Relaxed structures from a DFT study of CO2 adsorbed on bare Co(0001)

They can include metastable forms and reference structures, such as a clean host or a free molecule. Learned potentials proposed many of the starting structures, and made any amorphous part.

A slab (CCo64O2, net moment 115.3 μB), relaxed in r2SCAN+rVV10 with the first 32 atoms held:
67
Lattice="9.8533 0 0 -4.9267 8.5332 0 0 0 23" pbc="T T F"
Co 0 1.422 5
Co 2.463 1.422 5
Co 4.927 1.422 5
Co 7.39 1.422 5
Co -1.232 3.555 5
Co 1.232 3.555 5
Co 3.695 3.555 5
Co 6.158 3.555 5
Co -2.463 5.689 5
Co 0 5.689 5
Co 2.463 5.689 5
Co 4.927 5.689 5
Co -3.695 7.822 5
Co -1.232 7.822 5
Co 1.232 7.822 5
Co 3.695 7.822 5
Co 1.232 0.711 7.001
Co 3.695 0.711 7.001
Co 6.158 0.711 7.001
Co 8.622 0.711 7.001
Co 0 2.844 7.001
Co 2.463 2.844 7.001
Co 4.927 2.844 7.001
Co 7.39 2.844 7.001
Co -1.232 4.978 7.001
Co 1.232 4.978 7.001
Co 3.695 4.978 7.001
Co 6.158 4.978 7.001
Co -2.463 7.111 7.001
Co 0 7.111 7.001
Co 2.463 7.111 7.001
Co 4.927 7.111 7.001
Co -0.039 1.445 9.062
Co 2.424 1.445 9.062
Co 4.887 1.444 9.06
Co 7.35 1.446 9.064
Co -1.272 3.577 9.063
Co 1.192 3.578 9.062
Co 3.654 3.579 9.06
Co 6.121 3.579 9.064
Co -2.504 5.712 9.062
Co -0.039 5.712 9.06
Co 2.424 5.711 9.062
Co 4.887 5.711 9.064
Co -3.734 7.845 9.062
Co -1.271 7.845 9.062
Co 1.192 7.845 9.062
Co 3.655 7.845 9.061
Co 1.199 0.73 10.989
Co 3.662 0.731 10.99
Co 6.123 0.729 10.989
Co 8.589 0.729 10.987
Co -0.031 2.864 10.989
Co 2.431 2.863 10.99
Co 4.891 2.861 10.982
Co 7.358 2.861 10.995
Co -1.262 4.998 10.983
Co 1.198 4.997 10.99
Co 3.66 4.996 10.989
Co 6.123 5 10.994
Co -2.495 7.131 10.989
Co -0.034 7.129 10.99
Co 2.429 7.13 10.989
Co 4.893 7.132 10.988
C 6.703 3.924 14.145
O 6.103 4.92 14.137
O 7.302 2.929 14.16

A slab (CCo64O2, net moment 115.5 μB), relaxed in r2SCAN+rVV10 with the first 32 atoms held:
67
Lattice="9.8533 0 0 -4.9267 8.5332 0 0 0 23" pbc="T T F"
Co 0 1.422 5
Co 2.463 1.422 5
Co 4.927 1.422 5
Co 7.39 1.422 5
Co -1.232 3.555 5
Co 1.232 3.555 5
Co 3.695 3.555 5
Co 6.158 3.555 5
Co -2.463 5.689 5
Co 0 5.689 5
Co 2.463 5.689 5
Co 4.927 5.689 5
Co -3.695 7.822 5
Co -1.232 7.822 5
Co 1.232 7.822 5
Co 3.695 7.822 5
Co 1.232 0.711 7.001
Co 3.695 0.711 7.001
Co 6.158 0.711 7.001
Co 8.622 0.711 7.001
Co 0 2.844 7.001
Co 2.463 2.844 7.001
Co 4.927 2.844 7.001
Co 7.39 2.844 7.001
Co -1.232 4.978 7.001
Co 1.232 4.978 7.001
Co 3.695 4.978 7.001
Co 6.158 4.978 7.001
Co -2.463 7.111 7.001
Co 0 7.111 7.001
Co 2.463 7.111 7.001
Co 4.927 7.111 7.001
Co -0.03 1.438 9.048
Co 7.348 1.447 9.039
Co 3.657 3.587 9.041
Co 6.128 3.579 9.048
Co -2.492 5.712 9.046
Co -0.031 5.704 9.023
Co -3.736 7.84 9.042
Co 2.439 1.436 9.089
Co 4.863 1.443 9.093
Co -1.258 3.572 9.056
Co 1.205 3.573 9.053
Co 2.425 5.731 9.086
Co 4.892 5.715 9.059
Co 1.213 7.839 9.089
Co 3.644 7.837 9.082
Co -1.277 7.872 9.079
Co 1.217 0.721 10.983
Co 8.594 0.743 10.963
Co 6.116 0.791 10.98
Co -0.024 2.85 10.982
Co 2.442 2.848 10.986
Co 4.888 2.927 10.965
Co 7.366 2.877 10.971
Co -1.266 5.002 10.972
Co 1.187 4.971 10.966
Co 3.658 5.005 10.978
Co 6.132 5.009 10.976
Co -2.502 7.129 10.973
Co -0.067 7.071 10.969
Co 4.89 7.138 10.983
Co 3.698 0.701 11.228
Co 2.434 7.114 11.166
C 0.751 7.845 12.522
O 5.06 0.432 12.802
O 1.711 7.342 13.143

A slab (CCo64O2, net moment 115.3 μB), relaxed in r2SCAN+rVV10 with the first 32 atoms held:
67
Lattice="9.8533 0 0 -4.9267 8.5332 0 0 0 23" pbc="T T F"
Co 0 1.422 5
Co 2.463 1.422 5
Co 4.927 1.422 5
Co 7.39 1.422 5
Co -1.232 3.555 5
Co 1.232 3.555 5
Co 3.695 3.555 5
Co 6.158 3.555 5
Co -2.463 5.689 5
Co 0 5.689 5
Co 2.463 5.689 5
Co 4.927 5.689 5
Co -3.695 7.822 5
Co -1.232 7.822 5
Co 1.232 7.822 5
Co 3.695 7.822 5
Co 1.232 0.711 7.001
Co 3.695 0.711 7.001
Co 6.158 0.711 7.001
Co 8.622 0.711 7.001
Co 0 2.844 7.001
Co 2.463 2.844 7.001
Co 4.927 2.844 7.001
Co 7.39 2.844 7.001
Co -1.232 4.978 7.001
Co 1.232 4.978 7.001
Co 3.695 4.978 7.001
Co 6.158 4.978 7.001
Co -2.463 7.111 7.001
Co 0 7.111 7.001
Co 2.463 7.111 7.001
Co 4.927 7.111 7.001
Co 7.355 1.446 9.045
Co 2.439 1.458 8.995
Co 6.118 3.587 9.047
Co -2.497 5.702 9.049
Co 2.418 5.709 9.044
Co -1.273 7.848 9.048
Co 1.192 7.848 9.043
Co -0.028 1.45 9.09
Co 4.892 1.458 9.052
Co -1.251 3.56 9.091
Co 1.178 3.563 9.086
Co 3.656 3.592 9.051
Co -0.041 5.711 9.054
Co 4.884 5.735 9.092
Co -3.75 7.824 9.086
Co 3.672 7.846 9.093
Co 1.293 0.709 10.959
Co 3.667 0.737 10.963
Co 6.109 0.727 10.964
Co 8.505 0.768 11.012
Co 2.437 2.847 10.968
Co 4.88 2.876 10.98
Co 7.31 2.894 10.965
Co -1.258 4.991 10.98
Co 1.203 4.975 10.98
Co 3.654 5.013 10.986
Co 6.124 5.015 10.981
Co -2.452 7.115 10.974
Co -0.021 7.123 10.975
Co 2.422 7.124 10.963
Co -0.048 2.871 11.177
Co 4.901 7.147 11.178
C 0.257 0.39 12.515
O -0.441 1.492 12.724
O 5.136 7.874 13.185

A slab (CCo64O2, net moment 103.8 μB), relaxed in rev-vdW-DF2 with the first 32 atoms held:
67
Lattice="9.8918 0 0 -4.9459 8.5665 0 0 0 23.0897" pbc="T T F"
Co 0 1.428 5.019
Co 2.473 1.428 5.019
Co 4.946 1.428 5.019
Co 7.419 1.428 5.019
Co -1.237 3.569 5.019
Co 1.237 3.569 5.019
Co 3.709 3.569 5.019
Co 6.182 3.569 5.019
Co -2.473 5.711 5.019
Co 0 5.711 5.019
Co 2.473 5.711 5.019
Co 4.946 5.711 5.019
Co -3.709 7.853 5.019
Co -1.237 7.853 5.019
Co 1.237 7.853 5.019
Co 3.709 7.853 5.019
Co 1.237 0.714 7.028
Co 3.709 0.714 7.028
Co 6.182 0.714 7.028
Co 8.656 0.714 7.028
Co 0 2.855 7.028
Co 2.473 2.855 7.028
Co 4.946 2.855 7.028
Co 7.419 2.855 7.028
Co -1.237 4.997 7.028
Co 1.237 4.997 7.028
Co 3.709 4.997 7.028
Co 6.182 4.997 7.028
Co -2.473 7.139 7.028
Co 0 7.139 7.028
Co 2.473 7.139 7.028
Co 4.946 7.139 7.028
Co 0.011 1.422 9.07
Co 2.484 1.422 9.07
Co 4.957 1.421 9.069
Co 7.43 1.421 9.07
Co -1.225 3.563 9.069
Co 1.248 3.563 9.07
Co 3.72 3.563 9.069
Co 6.194 3.563 9.071
Co -2.462 5.705 9.069
Co 0.012 5.705 9.069
Co 2.484 5.705 9.07
Co 4.957 5.705 9.07
Co -3.698 7.847 9.07
Co -1.225 7.846 9.07
Co 1.248 7.846 9.07
Co 3.72 7.846 9.07
Co 1.245 0.71 11.015
Co 3.718 0.71 11.015
Co 6.189 0.709 11.015
Co 8.664 0.709 11.014
Co 0.009 2.852 11.015
Co 2.482 2.851 11.015
Co 4.953 2.85 11.012
Co 7.428 2.85 11.015
Co -1.227 4.993 11.01
Co 1.244 4.993 11.015
Co 3.717 4.992 11.015
Co 6.19 4.994 11.015
Co -2.464 7.134 11.015
Co 0.008 7.134 11.015
Co 2.481 7.134 11.015
Co 4.954 7.135 11.014
O 7.472 2.969 14.379
C 6.859 3.966 14.376
O 6.247 4.963 14.376

A slab (CCo64O2, net moment 105.9 μB), relaxed in vdW-DF2 with the first 32 atoms held:
67
Lattice="10.2031 0 0 -5.1016 8.8362 0 0 0 23.8165" pbc="T T F"
Co 0 1.472 5.178
Co 2.55 1.472 5.178
Co 5.102 1.472 5.178
Co 7.652 1.472 5.178
Co -1.276 3.681 5.178
Co 1.276 3.681 5.178
Co 3.826 3.681 5.178
Co 6.377 3.681 5.178
Co -2.55 5.891 5.178
Co 0 5.891 5.178
Co 2.55 5.891 5.178
Co 5.102 5.891 5.178
Co -3.826 8.1 5.178
Co -1.276 8.1 5.178
Co 1.276 8.1 5.178
Co 3.826 8.1 5.178
Co 1.276 0.736 7.25
Co 3.826 0.736 7.25
Co 6.377 0.736 7.25
Co 8.928 0.736 7.25
Co 0 2.945 7.25
Co 2.55 2.945 7.25
Co 5.102 2.945 7.25
Co 7.652 2.945 7.25
Co -1.276 5.155 7.25
Co 1.276 5.155 7.25
Co 3.826 5.155 7.25
Co 6.377 5.155 7.25
Co -2.55 7.363 7.25
Co 0 7.363 7.25
Co 2.55 7.363 7.25
Co 5.102 7.363 7.25
Co 0.013 1.465 9.36
Co 2.564 1.465 9.36
Co 5.115 1.465 9.359
Co 7.665 1.465 9.36
Co -1.262 3.674 9.359
Co 1.289 3.674 9.36
Co 3.839 3.674 9.359
Co 6.391 3.675 9.359
Co -2.537 5.884 9.358
Co 0.014 5.884 9.358
Co 2.564 5.883 9.36
Co 5.114 5.884 9.359
Co -3.813 8.092 9.36
Co -1.262 8.092 9.36
Co 1.289 8.092 9.36
Co 3.84 8.092 9.36
Co 1.286 0.731 11.361
Co 3.837 0.731 11.361
Co 6.386 0.731 11.361
Co 8.938 0.731 11.361
Co 0.011 2.941 11.361
Co 2.562 2.94 11.361
Co 5.111 2.939 11.358
Co 7.663 2.939 11.361
Co -1.264 5.149 11.357
Co 1.285 5.149 11.361
Co 3.836 5.148 11.361
Co 6.387 5.15 11.358
Co -2.539 7.358 11.361
Co 0.01 7.357 11.361
Co 2.561 7.357 11.361
Co 5.112 7.358 11.36
O 7.583 3.124 14.892
C 7.013 4.147 14.874
O 6.442 5.171 14.853

The free adsorbate (CO2), relaxed in rev-vdW-DF2:
3
CO2
O -1.154 0.19 -0.009
C 0 0 0
O 1.154 -0.19 0.009

The free adsorbate (CO2), relaxed in vdW-DF2:
3
CO2
O -1.156 0.19 -0.009
C 0 0 0
O 1.156 -0.19 0.009
